Relaxed structures from a DFT study of Al at the coincidence interface of Ir(111) with β-Si3N4(0001)

They can include metastable forms and reference structures, such as a clean host or a free molecule. Learned potentials proposed many of the starting structures, and made any amorphous part.

A slab (AlIr125N96Si72), relaxed in r2SCAN with the first 67 atoms held:
294
Lattice="13.5935 0 0 -6.7967 11.7723 0 0 0 34.08" pbc="T T F"
N 4.512 0.007 15.265
N 11.263 1.143 15.309
N 2.021 1.412 15.267
N 6.974 1.462 15.267
Si 5.238 1.579 15.294
N 4.63 4.959 15.343
N 0.153 5.286 15.309
N 8.916 5.365 15.309
N -2.256 8.92 15.267
N 1.944 9.202 15.343
N 6.962 9.406 15.343
Si -1.286 10.365 15.294
Si -4.009 11.622 15.294
Si -1.24 2.526 15.41
Si 9.57 3.73 15.41
Si -1.59 5.539 15.41
Si 5.612 6.444 15.424
Si 2.74 7.608 15.424
Si 5.184 9.514 15.424
N 11.308 3.931 15.517
N 4.512 7.856 15.495
Si 10.638 0.276 16.682
Si 7.883 1.437 16.733
Si 1.588 2.211 16.733
N 4.718 2.366 16.71
N 2.419 3.825 16.675
Si 4.221 4.007 16.731
Si 1.216 5.178 16.682
Si 8.479 6.34 16.682
N 6.784 6.451 16.665
N 2.16 6.59 16.665
N -4.545 8.058 16.675
Si -2.731 8.146 16.733
Si 7.99 9.528 16.731
Si 1.325 10.032 16.731
N -0.345 10.422 16.71
N 4.593 10.525 16.665
N -4.431 10.778 16.71
N 2.068 11.683 16.675
N -0.155 2.509 16.801
N 9.012 2.798 16.801
N -2.118 6.487 16.801
Ir 4.514 1.592 18.641
Ir 10.074 1.666 18.585
Ir 0.295 3.995 18.585
Ir 9.963 6.134 18.585
Ir -3.658 10.989 18.641
Ir -0.913 10.986 18.641
Ir -0.835 1.588 18.661
Ir 8.554 3.848 18.661
Ir 7.115 6.255 18.73
Ir -0.98 6.359 18.661
Ir 1.825 6.401 18.73
Ir 4.596 10.91 18.73
Ir 11.308 3.931 18.84
Ir 3.032 3.961 18.783
Ir 5.827 3.951 18.783
Ir 8.624 8.521 18.783
Ir 0.473 8.669 18.783
Ir 7.236 10.947 18.783
Ir 1.879 11.084 18.783
Ir 1.815 1.53 18.889
Ir 7.179 1.582 18.889
Ir 4.49 6.31 18.857
Ir 3.184 8.647 18.857
Ir 5.862 8.61 18.857
Ir -2.255 8.682 18.889
Al -4.272 9.173 6.046
N 11.307 3.909 6.51
N 4.548 7.845 6.507
N -2.319 11.77 6.497
Si -4.204 11.613 6.646
N 11.285 1.065 6.707
N 1.984 1.359 6.695
N 6.951 1.389 6.722
N 4.485 4.995 6.708
N 0.188 5.338 6.712
N 8.869 5.37 6.688
N -2.427 8.967 6.718
N 2.088 9.276 6.706
N 7.051 9.241 6.758
Si 9.61 3.961 6.944
Si 5.324 6.332 6.95
Si -1.511 10.345 6.942
Si 5.357 1.42 6.952
Si 12.13 2.407 6.952
Si -1.392 5.346 6.959
Si 2.835 7.881 6.957
Si 5.434 9.279 6.968
N -4.552 7.906 7.918
Si 7.984 1.418 8.047
Si 1.544 2.264 8.017
Si 8.307 6.213 8.031
Si 1.537 10.14 8.045
Si 10.794 0.186 8.058
N -0.259 2.527 8.149
N 4.693 2.453 8.14
N 9.068 2.872 8.139
N 2.24 3.905 8.053
Si 3.99 4.095 8.054
Si 1.212 5.33 8.054
N -2.081 6.383 8.15
N 6.544 6.455 8.144
N 2.292 6.777 8.144
Si -2.76 8.006 8.127
N -0.277 10.29 8.107
N 4.744 10.297 8.148
N 2.238 11.76 8.066
Si 7.937 9.341 8.229
N -4.573 10.705 8.191
N 11.306 3.93 9.536
N 8.779 5.393 9.549
N 4.498 7.837 9.539
N -2.275 11.76 9.513
N 11.326 1.006 9.571
N 1.981 1.442 9.56
N 7.023 1.47 9.564
Si 5.255 1.629 9.601
Si -1.244 2.457 9.617
Si 9.523 3.763 9.613
N 4.531 4.931 9.565
N 0.232 5.403 9.572
Si -1.524 5.543 9.637
Si 5.538 6.375 9.626
Si 2.711 7.67 9.621
N -2.258 8.847 9.573
N 1.979 9.283 9.566
Si -1.243 10.316 9.608
Si -4.07 11.619 9.581
N 6.975 9.299 9.653
Si 5.209 9.464 9.651
N 9.041 0.004 11.007
Si 10.798 0.19 11.021
Si 8.002 1.439 11.004
Si 1.524 2.31 10.996
N -0.253 2.484 11.036
N 4.749 2.493 11.012
N 9.033 2.899 11.029
N 2.247 3.929 11.006
Si 4.008 4.11 11.017
Si 1.209 5.358 11.02
Si 8.308 6.236 11.01
N -2.052 6.409 11.041
N 6.543 6.402 11.033
N 2.236 6.809 11.04
N 9.037 7.858 10.972
Si -2.789 8.024 11.026
Si 1.532 10.153 11.017
N -0.241 10.315 11.009
N -4.561 10.742 11.018
Si 8.003 9.302 11.069
N 4.722 10.335 11.051
N 4.514 0.005 12.413
N 2 1.444 12.437
N 7.012 1.464 12.437
N 8.801 5.366 12.442
N -2.273 8.884 12.44
N 11.321 1.043 12.451
Si 5.239 1.628 12.454
Si -1.244 2.489 12.493
Si 9.542 3.751 12.49
N 11.307 3.929 12.485
N 4.528 4.969 12.455
N 0.207 5.384 12.453
Si -1.556 5.544 12.501
Si 5.554 6.415 12.498
Si 2.745 7.663 12.497
N 4.511 7.851 12.48
N 2.009 9.279 12.457
N 6.995 9.311 12.482
Si 5.222 9.473 12.509
Si -1.242 10.342 12.454
Si -4.053 11.602 12.454
Si 10.812 0.198 13.903
Si 8.009 1.445 13.885
Si 1.518 2.317 13.883
N -0.256 2.484 13.924
N 4.744 2.499 13.869
N 9.039 2.899 13.922
N 2.251 3.94 13.919
Si 4.031 4.121 13.913
Si 1.198 5.369 13.903
Si 8.32 6.225 13.9
N -2.048 6.412 13.925
N 6.56 6.422 13.91
N 2.248 6.796 13.913
N 9.034 7.855 13.91
Si -2.788 8.03 13.89
Si 7.989 9.309 13.927
Si 1.521 10.137 13.913
N -0.242 10.33 13.868
N 4.723 10.345 13.917
N -4.556 10.734 13.871
N 2.251 11.771 13.918
Ir 11.315 0.821 20.841
Ir 0.401 5.487 20.842
Ir 8.612 5.476 20.842
Ir 0.421 0.787 20.995
Ir 3.197 0.765 20.95
Ir 5.827 0.763 20.951
Ir 8.601 0.818 21.022
Ir -0.932 3.139 21.005
Ir 1.761 3.139 21.02
Ir 4.484 3.138 20.956
Ir 9.947 3.148 21.005
Ir 7.236 3.156 20.994
Ir -2.281 5.497 21.005
Ir 3.113 5.494 20.972
Ir 5.865 5.468 20.986
Ir -3.625 7.825 21.02
Ir -0.919 7.84 20.996
Ir 7.25 7.82 20.972
Ir 1.771 7.871 20.984
Ir 4.511 7.852 21.019
Ir -4.987 10.186 20.954
Ir 0.443 10.232 20.955
Ir 3.168 10.242 20.974
Ir 5.897 10.217 20.986
Ir -2.287 10.258 20.952
Ir 1.789 0.001 23.195
Ir 4.51 0.005 23.216
Ir 7.228 0.011 23.178
Ir 9.953 0.001 23.189
Ir 0.42 2.353 23.202
Ir 3.147 2.355 23.179
Ir 5.867 2.364 23.195
Ir 8.589 2.373 23.204
Ir 11.301 2.353 23.188
Ir -0.92 4.711 23.185
Ir 1.791 4.723 23.189
Ir 4.497 4.709 23.186
Ir 7.22 4.725 23.195
Ir 9.946 4.722 23.186
Ir -2.275 7.061 23.203
Ir 0.447 7.07 23.196
Ir 3.14 7.077 23.193
Ir 5.868 7.055 23.192
Ir 8.58 7.063 23.19
Ir -3.64 9.42 23.178
Ir -0.922 9.422 23.195
Ir 1.793 9.437 23.186
Ir 4.524 9.427 23.194
Ir 7.241 9.415 23.186
Ir 5.865 11.764 23.195
Ir 1.789 1.572 25.412
Ir 4.503 1.574 25.39
Ir 7.225 1.58 25.412
Ir 9.95 1.582 25.392
Ir 12.663 1.574 25.402
Ir 0.425 3.93 25.391
Ir 3.141 3.929 25.394
Ir 5.868 3.932 25.4
Ir 8.587 3.935 25.403
Ir 11.306 3.93 25.404
Ir -0.923 6.283 25.403
Ir 1.786 6.284 25.404
Ir 4.508 6.284 25.402
Ir 7.233 6.28 25.404
Ir 9.95 6.279 25.393
Ir -2.282 8.64 25.412
Ir 0.433 8.638 25.4
Ir 3.151 8.641 25.401
Ir 5.872 8.638 25.402
Ir 8.595 8.631 25.395
Ir -3.641 10.99 25.39
Ir -0.926 11.001 25.39
Ir 1.795 11.003 25.395
Ir 4.511 11 25.403
Ir 7.227 10.993 25.4
Ir 0.434 0.787 27.581
Ir 3.153 0.789 27.575
Ir 5.867 0.788 27.576
Ir 8.588 0.797 27.574
Ir 11.302 0.789 27.574
Ir -0.932 3.148 27.576
Ir 1.784 3.141 27.572
Ir 4.51 3.148 27.559
Ir 7.225 3.145 27.579
Ir 9.95 3.148 27.577
Ir -2.287 5.494 27.577
Ir 0.436 5.497 27.575
Ir 3.147 5.5 27.569
Ir 5.869 5.496 27.576
Ir 8.588 5.504 27.575
Ir -3.641 7.852 27.573
Ir -0.929 7.857 27.578
Ir 1.787 7.854 27.575
Ir 4.51 7.854 27.576
Ir 7.229 7.85 27.568
Ir -5.009 10.208 27.56
Ir -2.287 10.211 27.577
Ir 0.434 10.207 27.559
Ir 3.152 10.211 27.568
Ir 5.873 10.212 27.575

A slab (AlIr125N96Si72), relaxed in r2SCAN with the first 67 atoms held:
294
Lattice="13.5935 0 0 -6.7967 11.7723 0 0 0 34.08" pbc="T T F"
N 4.512 0.007 15.265
N 11.263 1.143 15.309
N 2.021 1.412 15.267
N 6.974 1.462 15.267
Si 5.238 1.579 15.294
N 4.63 4.959 15.343
N 0.153 5.286 15.309
N 8.916 5.365 15.309
N -2.256 8.92 15.267
N 1.944 9.202 15.343
N 6.962 9.406 15.343
Si -1.286 10.365 15.294
Si -4.009 11.622 15.294
Si -1.24 2.526 15.41
Si 9.57 3.73 15.41
Si -1.59 5.539 15.41
Si 5.612 6.444 15.424
Si 2.74 7.608 15.424
Si 5.184 9.514 15.424
N 11.308 3.931 15.517
N 4.512 7.856 15.495
Si 10.638 0.276 16.682
Si 7.883 1.437 16.733
Si 1.588 2.211 16.733
N 4.718 2.366 16.71
N 2.419 3.825 16.675
Si 4.221 4.007 16.731
Si 1.216 5.178 16.682
Si 8.479 6.34 16.682
N 6.784 6.451 16.665
N 2.16 6.59 16.665
N -4.545 8.058 16.675
Si -2.731 8.146 16.733
Si 7.99 9.528 16.731
Si 1.325 10.032 16.731
N -0.345 10.422 16.71
N 4.593 10.525 16.665
N -4.431 10.778 16.71
N 2.068 11.683 16.675
N -0.155 2.509 16.801
N 9.012 2.798 16.801
N -2.118 6.487 16.801
Ir 4.514 1.592 18.641
Ir 10.074 1.666 18.585
Ir 0.295 3.995 18.585
Ir 9.963 6.134 18.585
Ir -3.658 10.989 18.641
Ir -0.913 10.986 18.641
Ir -0.835 1.588 18.661
Ir 8.554 3.848 18.661
Ir 7.115 6.255 18.73
Ir -0.98 6.359 18.661
Ir 1.825 6.401 18.73
Ir 4.596 10.91 18.73
Ir 11.308 3.931 18.84
Ir 3.032 3.961 18.783
Ir 5.827 3.951 18.783
Ir 8.624 8.521 18.783
Ir 0.473 8.669 18.783
Ir 7.236 10.947 18.783
Ir 1.879 11.084 18.783
Ir 1.815 1.53 18.889
Ir 7.179 1.582 18.889
Ir 4.49 6.31 18.857
Ir 3.184 8.647 18.857
Ir 5.862 8.61 18.857
Ir -2.255 8.682 18.889
Al 7.478 2.62 5.512
N 4.542 0.034 6.504
N 11.24 3.907 6.5
N 4.519 7.863 6.523
N 11.292 1.061 6.719
N 2.078 1.459 6.708
Si 5.343 1.645 6.698
Si 9.416 3.846 6.716
N 4.506 5.031 6.724
N 0.124 5.318 6.748
N -2.293 8.957 6.733
N 2.064 9.293 6.723
N 6.992 9.266 6.712
N 7.035 1.408 6.796
N 8.831 5.373 6.751
Si 2.846 0.069 6.937
Si 12.075 2.448 6.945
Si -1.471 5.336 6.966
Si 5.342 6.377 6.969
Si 2.819 7.898 6.961
Si 5.411 9.31 6.955
Si -1.475 10.317 6.962
Si 1.519 2.325 8.039
Si 10.825 0.182 8.069
N -0.272 2.527 8.14
N 4.75 2.492 8.112
N 2.24 3.939 8.076
Si 4.002 4.123 8.055
Si 1.18 5.355 8.056
Si 8.346 6.252 8.072
N -4.546 7.875 8.096
Si -2.792 8.047 8.059
Si 8.011 9.294 8.053
Si 1.534 10.146 8.073
N -4.51 10.737 8.131
N 2.274 11.748 8.121
Si 8.062 1.397 8.176
N 9.059 2.859 8.167
N -2.115 6.386 8.166
N 6.547 6.477 8.176
N 2.279 6.795 8.153
N 4.719 10.302 8.163
N -0.242 10.403 8.151
N 4.504 0.007 9.528
N 11.343 1.01 9.586
N 1.97 1.453 9.565
N 7.021 1.453 9.599
Si 5.254 1.635 9.559
Si -1.246 2.473 9.615
Si 9.526 3.772 9.583
N 11.314 3.93 9.56
N 4.53 4.95 9.58
N 0.224 5.414 9.589
N 8.777 5.375 9.589
Si -1.544 5.561 9.62
Si 5.55 6.395 9.629
Si 2.726 7.678 9.625
N 4.508 7.853 9.568
N -2.253 8.865 9.58
N 1.975 9.281 9.59
N 7.025 9.337 9.579
Si 5.263 9.479 9.627
Si -1.248 10.324 9.607
Si -4.076 11.619 9.596
N 9.048 0.006 11.039
Si 10.812 0.186 11.015
Si 8.012 1.448 11.025
Si 1.521 2.32 10.998
N -0.249 2.491 11.047
N 4.752 2.496 11.003
N 9.043 2.898 11.039
N 2.248 3.935 11.03
Si 4.012 4.116 11.008
Si 1.206 5.368 11.013
Si 8.32 6.237 11.015
N 9.042 7.857 11.035
Si -2.788 8.035 11.005
Si 8.001 9.29 11.012
Si 1.527 10.158 11.02
N -0.243 10.331 11.028
N -4.564 10.742 11.019
N -2.053 6.415 11.054
N 6.548 6.412 11.054
N 2.244 6.811 11.053
N 4.745 10.337 11.051
N 4.512 0.008 12.432
N 2 1.444 12.444
Si 5.236 1.631 12.438
N -2.272 8.887 12.45
Si -4.052 11.599 12.446
N 11.328 1.043 12.461
N 7.011 1.469 12.455
Si -1.244 2.495 12.489
Si 9.544 3.752 12.483
N 11.31 3.932 12.513
N 4.531 4.97 12.465
N 0.208 5.388 12.462
N 8.801 5.363 12.463
Si -1.558 5.55 12.492
Si 5.557 6.421 12.495
Si 2.75 7.665 12.495
N 4.512 7.854 12.509
N 2.008 9.28 12.47
N 6.999 9.312 12.466
Si 5.23 9.475 12.495
Si -1.244 10.341 12.452
N 9.049 0 13.944
Si 10.816 0.194 13.892
Si 8.014 1.45 13.88
Si 1.516 2.318 13.874
N -0.255 2.484 13.938
N 4.743 2.497 13.878
N 9.043 2.899 13.937
N 2.252 3.94 13.943
Si 4.032 4.118 13.9
Si 1.2 5.372 13.892
Si 8.319 6.228 13.892
N -2.046 6.412 13.94
N 6.559 6.425 13.927
N 2.25 6.797 13.927
N 9.033 7.855 13.944
Si -2.788 8.028 13.876
Si 7.988 9.307 13.9
Si 1.517 10.141 13.903
N -0.242 10.335 13.883
N 4.727 10.343 13.926
N -4.558 10.735 13.88
Ir 11.318 0.818 20.844
Ir 0.403 5.488 20.845
Ir 8.612 5.475 20.845
Ir 0.423 0.787 20.996
Ir 3.199 0.764 20.951
Ir 5.829 0.762 20.952
Ir 8.603 0.817 21.021
Ir -0.931 3.137 21.003
Ir 1.762 3.138 21.019
Ir 4.486 3.135 20.956
Ir 9.948 3.147 21.003
Ir 7.238 3.154 20.995
Ir -2.278 5.496 21.003
Ir 3.112 5.493 20.97
Ir 5.866 5.466 20.984
Ir -3.623 7.824 21.019
Ir -0.919 7.839 20.997
Ir 7.252 7.817 20.97
Ir 1.772 7.871 20.982
Ir 4.512 7.851 21.02
Ir -4.984 10.185 20.954
Ir 0.443 10.232 20.955
Ir 3.171 10.243 20.971
Ir 5.9 10.216 20.985
Ir -2.286 10.257 20.953
Ir 1.791 -0.001 23.196
Ir 4.513 0.003 23.216
Ir 7.231 0.009 23.179
Ir 0.423 2.35 23.202
Ir 3.149 2.353 23.179
Ir 5.87 2.362 23.197
Ir 8.591 2.371 23.204
Ir 11.304 2.352 23.187
Ir -0.917 4.709 23.184
Ir 1.794 4.721 23.189
Ir 4.5 4.707 23.186
Ir 7.221 4.723 23.196
Ir 9.949 4.719 23.184
Ir -2.272 7.059 23.203
Ir 0.45 7.069 23.196
Ir 3.143 7.075 23.193
Ir 5.87 7.053 23.193
Ir 8.583 7.061 23.189
Ir -3.638 9.418 23.178
Ir -0.92 9.42 23.196
Ir 1.796 9.435 23.186
Ir 4.526 9.425 23.194
Ir 7.243 9.413 23.186
Ir 3.159 11.771 23.189
Ir 5.868 11.761 23.196
Ir 1.792 1.569 25.412
Ir 4.507 1.571 25.39
Ir 7.228 1.578 25.413
Ir 9.953 1.58 25.392
Ir 12.666 1.571 25.403
Ir 0.428 3.928 25.391
Ir 3.144 3.926 25.394
Ir 5.872 3.93 25.4
Ir 8.59 3.932 25.403
Ir 11.31 3.928 25.403
Ir -0.92 6.28 25.403
Ir 1.789 6.281 25.404
Ir 4.511 6.282 25.402
Ir 7.236 6.278 25.404
Ir 9.954 6.277 25.393
Ir -2.279 8.637 25.412
Ir 0.436 8.636 25.4
Ir 3.155 8.639 25.401
Ir 5.875 8.635 25.402
Ir 8.598 8.629 25.395
Ir -3.638 10.987 25.39
Ir -0.923 10.998 25.39
Ir 1.798 11.001 25.395
Ir 4.515 10.997 25.404
Ir 7.231 10.99 25.4
Ir 0.437 0.784 27.581
Ir 3.157 0.786 27.575
Ir 5.87 0.785 27.576
Ir 8.591 0.794 27.574
Ir 11.306 0.786 27.575
Ir -0.928 3.145 27.576
Ir 1.788 3.138 27.572
Ir 4.514 3.145 27.56
Ir 7.229 3.143 27.579
Ir 9.954 3.145 27.577
Ir -2.283 5.491 27.577
Ir 0.439 5.494 27.576
Ir 3.15 5.497 27.569
Ir 5.872 5.493 27.576
Ir 8.592 5.5 27.576
Ir -3.637 7.849 27.573
Ir 7.233 7.847 27.569
Ir -0.925 7.854 27.578
Ir 1.791 7.851 27.575
Ir 4.513 7.852 27.576
Ir -5.005 10.205 27.56
Ir -2.284 10.209 27.577
Ir 0.438 10.204 27.56
Ir 3.156 10.208 27.569
Ir 5.877 10.209 27.575

A slab (Ir125N96Si72), relaxed in r2SCAN with the first 67 atoms held:
293
Lattice="13.5935 0 0 -6.7967 11.7723 0 0 0 34.08" pbc="T T F"
N 4.512 0.007 15.265
N 11.263 1.143 15.309
N 2.021 1.412 15.267
N 6.974 1.462 15.267
Si 5.238 1.579 15.294
N 4.63 4.959 15.343
N 0.153 5.286 15.309
N 8.916 5.365 15.309
N -2.256 8.92 15.267
N 1.944 9.202 15.343
N 6.962 9.406 15.343
Si -1.286 10.365 15.294
Si -4.009 11.622 15.294
Si -1.24 2.526 15.41
Si 9.57 3.73 15.41
Si -1.59 5.539 15.41
Si 5.612 6.444 15.424
Si 2.74 7.608 15.424
Si 5.184 9.514 15.424
N 11.308 3.931 15.517
N 4.512 7.856 15.495
Si 10.638 0.276 16.682
Si 7.883 1.437 16.733
Si 1.588 2.211 16.733
N 4.718 2.366 16.71
N 2.419 3.825 16.675
Si 4.221 4.007 16.731
Si 1.216 5.178 16.682
Si 8.479 6.34 16.682
N 6.784 6.451 16.665
N 2.16 6.59 16.665
N -4.545 8.058 16.675
Si -2.731 8.146 16.733
Si 7.99 9.528 16.731
Si 1.325 10.032 16.731
N -0.345 10.422 16.71
N 4.593 10.525 16.665
N -4.431 10.778 16.71
N 2.068 11.683 16.675
N -0.155 2.509 16.801
N 9.012 2.798 16.801
N -2.118 6.487 16.801
Ir 4.514 1.592 18.641
Ir 10.074 1.666 18.585
Ir 0.295 3.995 18.585
Ir 9.963 6.134 18.585
Ir -3.658 10.989 18.641
Ir -0.913 10.986 18.641
Ir -0.835 1.588 18.661
Ir 8.554 3.848 18.661
Ir 7.115 6.255 18.73
Ir -0.98 6.359 18.661
Ir 1.825 6.401 18.73
Ir 4.596 10.91 18.73
Ir 11.308 3.931 18.84
Ir 3.032 3.961 18.783
Ir 5.827 3.951 18.783
Ir 8.624 8.521 18.783
Ir 0.473 8.669 18.783
Ir 7.236 10.947 18.783
Ir 1.879 11.084 18.783
Ir 1.815 1.53 18.889
Ir 7.179 1.582 18.889
Ir 4.49 6.31 18.857
Ir 3.184 8.647 18.857
Ir 5.862 8.61 18.857
Ir -2.255 8.682 18.889
N 4.512 0.007 6.502
N 11.309 3.931 6.52
N 4.512 7.856 6.52
N 11.292 1.085 6.722
N 2.057 1.45 6.714
N 6.988 1.412 6.714
N 4.493 5.013 6.718
N 0.189 5.34 6.722
N 8.852 5.369 6.722
N -2.307 8.932 6.714
N 2.06 9.293 6.718
N 6.983 9.26 6.718
Si 2.811 0.054 6.942
Si 5.403 1.458 6.942
Si -1.474 10.283 6.942
Si 12.119 2.436 6.958
Si 9.608 3.977 6.958
Si -1.396 5.381 6.958
Si 5.324 6.362 6.957
Si 2.812 7.899 6.957
Si 5.399 9.306 6.957
N 9.045 0.006 8.085
Si 10.8 0.193 8.063
Si 8.006 1.433 8.056
Si 1.53 2.321 8.056
N 4.709 2.465 8.14
N 2.246 3.933 8.085
Si 4.002 4.121 8.059
Si 1.207 5.36 8.063
Si 8.326 6.241 8.063
N 9.041 7.855 8.085
Si -2.798 8.041 8.056
Si 8.001 9.281 8.059
Si 1.533 10.165 8.059
N -0.255 10.38 8.14
N -4.512 10.722 8.14
N -0.256 2.537 8.157
N 9.087 2.872 8.157
N -2.092 6.385 8.157
N 6.54 6.459 8.158
N 2.288 6.797 8.158
N 4.707 10.31 8.158
N 4.512 0.007 9.53
N 11.335 1.014 9.582
N 1.973 1.447 9.572
N 7.028 1.486 9.572
Si 5.262 1.638 9.603
Si -1.248 2.469 9.625
Si 9.523 3.765 9.625
N 11.309 3.931 9.56
N 4.535 4.943 9.579
N 0.229 5.413 9.582
N 8.769 5.368 9.582
Si -1.536 5.561 9.625
Si 5.548 6.394 9.625
Si 2.728 7.689 9.625
N 4.512 7.856 9.559
N -2.263 8.861 9.572
N 1.978 9.292 9.579
N 7.023 9.332 9.579
Si 5.26 9.484 9.625
Si -1.248 10.314 9.603
Si -4.072 11.614 9.603
N 9.046 0.005 11.026
Si 10.808 0.187 11.016
Si 8.008 1.441 11.006
Si 1.522 2.319 11.006
N -0.251 2.49 11.049
N 4.749 2.501 11.021
N 9.043 2.89 11.049
N 2.247 3.935 11.026
Si 4.01 4.12 11.016
Si 1.208 5.37 11.016
Si 8.316 6.237 11.016
N -2.054 6.414 11.049
N 6.546 6.411 11.047
N 2.244 6.816 11.047
N 9.039 7.854 11.026
Si -2.792 8.035 11.006
Si 7.998 9.288 11.016
Si 1.528 10.158 11.016
N -0.244 10.328 11.021
N 4.746 10.34 11.047
N -4.563 10.738 11.02
N 4.512 0.007 12.428
N 2 1.444 12.445
N 7.012 1.465 12.445
N -2.273 8.886 12.445
N 11.325 1.044 12.459
Si 5.239 1.629 12.451
Si -1.246 2.493 12.494
Si 9.543 3.751 12.494
N 11.309 3.931 12.508
N 4.529 4.974 12.465
N 0.208 5.39 12.459
N 8.799 5.361 12.459
Si -1.558 5.55 12.494
Si 5.557 6.423 12.495
Si 2.749 7.667 12.495
N 4.512 7.856 12.501
N 2.008 9.281 12.465
N 6.999 9.311 12.465
Si 5.23 9.476 12.495
Si -1.244 10.34 12.451
Si -4.052 11.598 12.451
Si 10.815 0.194 13.895
Si 8.011 1.446 13.879
Si 1.517 2.318 13.879
N -0.255 2.484 13.935
N 4.743 2.499 13.879
N 9.041 2.897 13.935
N 2.251 3.941 13.937
Si 4.031 4.121 13.905
Si 1.199 5.372 13.895
Si 8.319 6.228 13.895
N -2.046 6.413 13.935
N 6.559 6.425 13.922
N 2.25 6.797 13.922
N 9.033 7.855 13.936
Si -2.789 8.03 13.879
Si 7.987 9.307 13.905
Si 1.518 10.139 13.905
N -0.243 10.333 13.878
N 4.727 10.344 13.922
N -4.558 10.734 13.879
N 2.252 11.771 13.937
Ir 11.318 0.818 20.843
Ir 0.404 5.487 20.844
Ir 8.613 5.474 20.844
Ir 0.423 0.786 20.996
Ir 3.199 0.764 20.951
Ir 5.829 0.761 20.952
Ir 8.603 0.816 21.021
Ir -0.93 3.137 21.003
Ir 1.763 3.137 21.02
Ir 4.486 3.135 20.956
Ir 9.949 3.146 21.004
Ir 7.238 3.154 20.995
Ir -2.278 5.495 21.004
Ir 3.113 5.492 20.971
Ir 5.867 5.466 20.984
Ir -3.623 7.823 21.019
Ir -0.918 7.838 20.997
Ir 7.252 7.817 20.97
Ir 1.773 7.87 20.983
Ir 4.513 7.85 21.019
Ir -4.984 10.184 20.953
Ir 0.444 10.231 20.955
Ir 3.171 10.242 20.972
Ir 5.9 10.216 20.985
Ir -2.285 10.256 20.953
Ir 4.514 0.002 23.216
Ir 7.231 0.008 23.178
Ir 0.424 2.349 23.202
Ir 3.15 2.352 23.179
Ir 5.87 2.361 23.197
Ir 8.592 2.37 23.204
Ir 11.304 2.351 23.187
Ir -0.917 4.708 23.184
Ir 1.795 4.72 23.189
Ir 4.501 4.706 23.186
Ir 7.222 4.722 23.196
Ir 9.949 4.718 23.185
Ir -2.272 7.058 23.203
Ir 0.45 7.067 23.196
Ir 3.143 7.074 23.193
Ir 5.871 7.052 23.192
Ir 8.583 7.061 23.189
Ir -3.637 9.417 23.178
Ir -0.919 9.419 23.196
Ir 1.796 9.434 23.186
Ir 4.527 9.424 23.194
Ir 7.244 9.412 23.186
Ir -5.005 11.771 23.196
Ir 3.16 11.77 23.189
Ir 5.869 11.761 23.195
Ir 1.793 1.568 25.412
Ir 4.507 1.57 25.39
Ir 7.229 1.577 25.412
Ir 9.954 1.579 25.392
Ir 12.667 1.57 25.402
Ir 0.429 3.927 25.391
Ir 3.144 3.925 25.394
Ir 5.872 3.929 25.4
Ir 8.591 3.931 25.403
Ir 11.31 3.926 25.403
Ir -0.92 6.279 25.403
Ir 1.79 6.28 25.404
Ir 4.512 6.281 25.402
Ir 7.237 6.277 25.404
Ir 9.954 6.276 25.393
Ir -2.278 8.636 25.412
Ir 0.437 8.635 25.4
Ir 3.155 8.638 25.401
Ir 5.875 8.634 25.402
Ir 8.599 8.627 25.395
Ir -3.637 10.986 25.39
Ir -0.923 10.997 25.39
Ir 1.799 11 25.395
Ir 4.515 10.996 25.404
Ir 7.231 10.989 25.4
Ir 0.438 0.783 27.581
Ir 3.157 0.784 27.575
Ir 5.871 0.784 27.576
Ir 8.592 0.793 27.574
Ir 11.306 0.785 27.574
Ir -0.927 3.144 27.576
Ir 1.789 3.137 27.572
Ir 4.515 3.144 27.56
Ir 7.229 3.142 27.579
Ir 9.955 3.144 27.577
Ir -2.283 5.489 27.576
Ir 0.44 5.493 27.575
Ir 3.151 5.496 27.569
Ir 5.873 5.492 27.576
Ir 8.593 5.499 27.576
Ir -3.636 7.848 27.573
Ir 1.791 7.85 27.575
Ir 7.233 7.846 27.568
Ir -0.924 7.853 27.578
Ir 4.514 7.85 27.576
Ir -5.005 10.204 27.56
Ir -2.283 10.207 27.577
Ir 0.439 10.203 27.559
Ir 3.156 10.207 27.568
Ir 5.877 10.208 27.575
